Relaxed point defects in Cs2Th2Se5 (Cmc21)

Each is one defect in a periodic cell, named by the atoms that it adds and removes. Nearby atoms may have rearranged, and its site needn't be the most stable one. Unless it was free, the lattice is the bulk crystal's, which may come from another functional.

Th in place of one Se atom (Cs12Se29Th13, charge +3, atomic moments summing to 0.4 μB), loosely relaxed in r2SCAN+rVV10:
54
Lattice="-6.4414 -9.1114 0 6.4414 -9.1114 0 0 0 16.9535" pbc="T T T"
Th 4.496 -11.517 0.166
Th -2.085 -13.8 0.942
Th 2.087 -14.141 0.982
Th 0.187 -5.265 1.164
Se -4.15 -7.924 1.549
Se 4.382 -8.865 1.575
Se 0.019 -8.09 1.58
Se -2.059 -4.091 2.645
Se -0.009 -13.747 2.873
Se 2.272 -4.488 2.886
Cs -2.118 -10.551 3.703
Cs 2.01 -10.738 3.856
Cs 0.186 -1.576 3.886
Cs -4.271 -6.085 5.476
Cs 0.014 -6.083 5.506
Cs 4.296 -6.127 5.513
Se 4.298 -9.469 6.188
Se -4.267 -9.381 6.233
Se -0.014 -9.391 6.22
Se -2.174 -12.425 7.526
Se 2.113 -12.426 7.506
Se 0.011 -3.31 7.512
Th -2.142 -9.539 8.121
Th 2.154 -9.527 8.096
Th -0.006 -0.413 8.105
Se -2.136 -6.714 8.317
Se -0.028 -15.833 8.384
Se 2.154 -6.719 8.4
Th -2.161 -4.096 9.311
Th -0.032 -13.187 9.373
Th 2.138 -4.07 9.396
Se 4.291 -10.254 10.074
Se -4.309 -10.22 10.08
Se 0.024 -10.228 10.08
Se 2.104 -13.852 11.179
Se -0.013 -4.672 11.227
Se -2.166 -13.69 11.3
Cs -2.124 -7.632 11.824
Cs -0.075 -16.713 11.945
Cs 2.256 -7.588 11.924
Cs 4.15 -12.305 13.231
Cs -0.047 -12.056 13.612
Cs 2.071 -3.011 13.675
Se -4.258 -8.676 14.622
Se 0.069 -8.636 14.588
Se 4.445 -9.356 14.854
Se -0.098 -14.863 16.038
Se -1.985 -5.388 16.112
Se 2.281 -5.784 16.166
Th -2.079 -8.475 16.415
Th 2.142 -8.702 16.522
Th 0.169 -17.646 16.588
Se 1.625 -11.491 16.947
Se -2.306 -11.269 16.853

Th in place of one Se atom (Cs12Se29Th13, charge +1, atomic moments summing to 1.4 μB), loosely relaxed in r2SCAN+rVV10:
54
Lattice="-6.4414 -9.1114 0 6.4414 -9.1114 0 0 0 16.9535" pbc="T T T"
Se 1.588 -11.458 0.066
Th 4.539 -11.53 0.207
Th -2.066 -13.861 0.912
Th 2.113 -14.131 0.968
Th 0.151 -5.059 0.982
Se 4.371 -8.715 1.624
Se -4.15 -7.949 1.59
Se 0.026 -7.95 1.591
Se -2.098 -4.227 2.716
Se 2.285 -4.501 2.842
Se -0.018 -13.731 2.893
Cs -2.111 -10.519 3.564
Cs 2.022 -10.715 3.735
Cs 0.157 -1.609 3.8
Cs -4.249 -6.077 5.385
Cs 0.013 -6.075 5.377
Cs 4.298 -6.125 5.435
Se 4.29 -9.479 6.177
Se -4.268 -9.401 6.203
Se -0.011 -9.406 6.194
Se -2.171 -12.444 7.539
Se 2.11 -12.446 7.527
Se 0.01 -3.334 7.525
Th -2.143 -9.547 8.087
Th 2.148 -9.533 8.075
Th -0.005 -0.422 8.073
Se -2.128 -6.724 8.32
Se -0.032 -15.845 8.399
Se 2.158 -6.729 8.414
Th -2.161 -4.109 9.333
Th -0.035 -13.198 9.4
Th 2.141 -4.079 9.413
Se 4.294 -10.255 10.047
Se -4.309 -10.22 10.049
Se 0.017 -10.23 10.053
Se 2.104 -13.848 11.193
Se -0.009 -4.678 11.23
Se -2.17 -13.662 11.326
Cs -2.117 -7.648 11.902
Cs 2.275 -7.597 12.029
Cs -0.068 -16.723 12.051
Cs 4.167 -12.243 13.286
Cs -0.055 -12.087 13.785
Cs 2.03 -3.024 13.805
Se -4.246 -8.711 14.634
Se 0.085 -8.666 14.605
Se 4.415 -9.274 14.836
Se -0.064 -14.933 16.039
Se -2.083 -5.431 16.022
Se 2.342 -5.8 16.072
Th -2.058 -8.406 16.459
Th 0.153 -17.757 16.637
Th 2.16 -8.691 16.599
Se -2.304 -11.281 16.874

Th in place of one Se atom (Cs12Se29Th13, charge +5, atomic moments summing to 0.5 μB), relaxed in r2SCAN+rVV10:
54
Lattice="-6.4414 -9.1114 0 6.4414 -9.1114 0 0 0 16.9535" pbc="T T T"
Th 6.099 -8.638 0.063
Th 1.795 -13.884 0.59
Th -0.176 -4.721 0.852
Th -2.338 -14.356 1.346
Se -0.343 -7.698 1.412
Se -4.464 -7.861 1.645
Se 3.837 -8.103 1.791
Se -2.424 -4.427 2.466
Se -0.01 -13.839 2.825
Se 1.892 -4.43 2.831
Cs -2.086 -10.584 3.574
Cs 2.133 -10.822 3.743
Cs -0.027 -1.595 3.772
Cs -4.199 -6.217 5.402
Cs 0.004 -6.238 5.45
Cs 4.3 -6.197 5.608
Se -4.205 -9.613 6.199
Se 0.068 -9.606 6.22
Se 4.345 -9.586 6.227
Se 2.21 -12.625 7.635
Se 0.148 -3.514 7.612
Se -2.054 -12.634 7.763
Th -2.064 -9.691 8.097
Th 2.219 -9.696 8.118
Th 0.075 -0.589 8.068
Se -2.037 -6.878 8.426
Se 0.071 -15.995 8.462
Se 2.257 -6.876 8.536
Th -2.037 -4.246 9.437
Th 0.156 -13.384 9.479
Th 2.181 -4.246 9.483
Se -4.2 -10.4 10.084
Se 0.068 -10.41 10.083
Se 4.376 -10.381 10.075
Se 2.282 -13.933 11.339
Se 0.11 -4.688 11.407
Cs 0.187 -17.154 11.77
Se -1.95 -13.993 11.855
Cs 1.881 -7.785 11.926
Cs -2.174 -7.657 11.896
Cs 0.739 -11.649 13.344
Cs -4.165 -11.649 13.518
Cs -1.88 -2.765 13.538
Th -1.553 -14.92 14.537
Se 4.196 -8.591 14.725
Se -0.468 -8.835 14.79
Se 1.168 -16.017 15.162
Se -2.174 -5.371 15.785
Se 2.238 -5.621 15.923
Se -0.913 -12.802 16.296
Th 1.801 -8.536 16.542
Th -2.494 -8.003 16.507
Se 0.474 -2.15 16.62
Se 2.383 -11.232 16.756

Th in place of one Se atom (Cs12Se29Th13, charge -1, atomic moments summing to 0.4 μB), loosely relaxed in r2SCAN+rVV10:
54
Lattice="-6.4414 -9.1114 0 6.4414 -9.1114 0 0 0 16.9535" pbc="T T T"
Se -0.005 -2.544 0.013
Th -2.117 -14.32 0.921
Th 2.126 -14.327 0.908
Th 0.004 -5.254 1.026
Th 0.003 -11.26 1.478
Se -4.346 -8.133 1.599
Se 4.328 -8.135 1.591
Se 0.002 -8.171 1.743
Se -2.205 -4.634 2.863
Se 2.199 -4.63 2.87
Cs -0.001 -1.656 3.586
Cs -2.497 -10.609 3.726
Cs 2.492 -10.613 3.73
Cs -2.083 -15.117 5.397
Cs 2.064 -15.116 5.389
Cs -0.009 -6.078 5.405
Se 0 -9.483 6.114
Se -4.352 -9.348 6.214
Se 4.351 -9.348 6.213
Se -2.155 -12.398 7.577
Se 2.142 -12.399 7.578
Se -0.005 -3.28 7.589
Th -2.131 -9.482 8.047
Th 2.129 -9.481 8.046
Th -0.002 -0.364 8.148
Se -2.152 -6.669 8.402
Se 2.147 -6.668 8.4
Se 0 -15.772 8.478
Th -2.156 -4.023 9.447
Th 2.146 -4.023 9.448
Th -0.006 -13.117 9.46
Se 0.001 -10.152 10.028
Se -4.262 -10.168 10.055
Se 4.263 -10.169 10.055
Se -2.154 -13.644 11.328
Se 2.144 -13.641 11.327
Se -0.005 -4.565 11.303
Cs -2.19 -7.581 12.079
Cs 2.176 -7.583 12.073
Cs -0.002 -16.654 12.16
Cs -0.009 -12.208 13.883
Cs -2.092 -3.145 13.926
Cs 2.085 -3.147 13.93
Se -0.006 -8.82 14.538
Se -4.272 -8.902 14.658
Se 4.27 -8.9 14.651
Se -0.004 -15.062 15.974
Se -2.102 -5.88 16.074
Se 2.122 -5.877 16.083
Th -0.003 -17.965 16.52
Th -2.047 -8.794 16.585
Th 2.046 -8.794 16.571
Se 2.29 -11.689 16.745
Se -2.3 -11.686 16.757
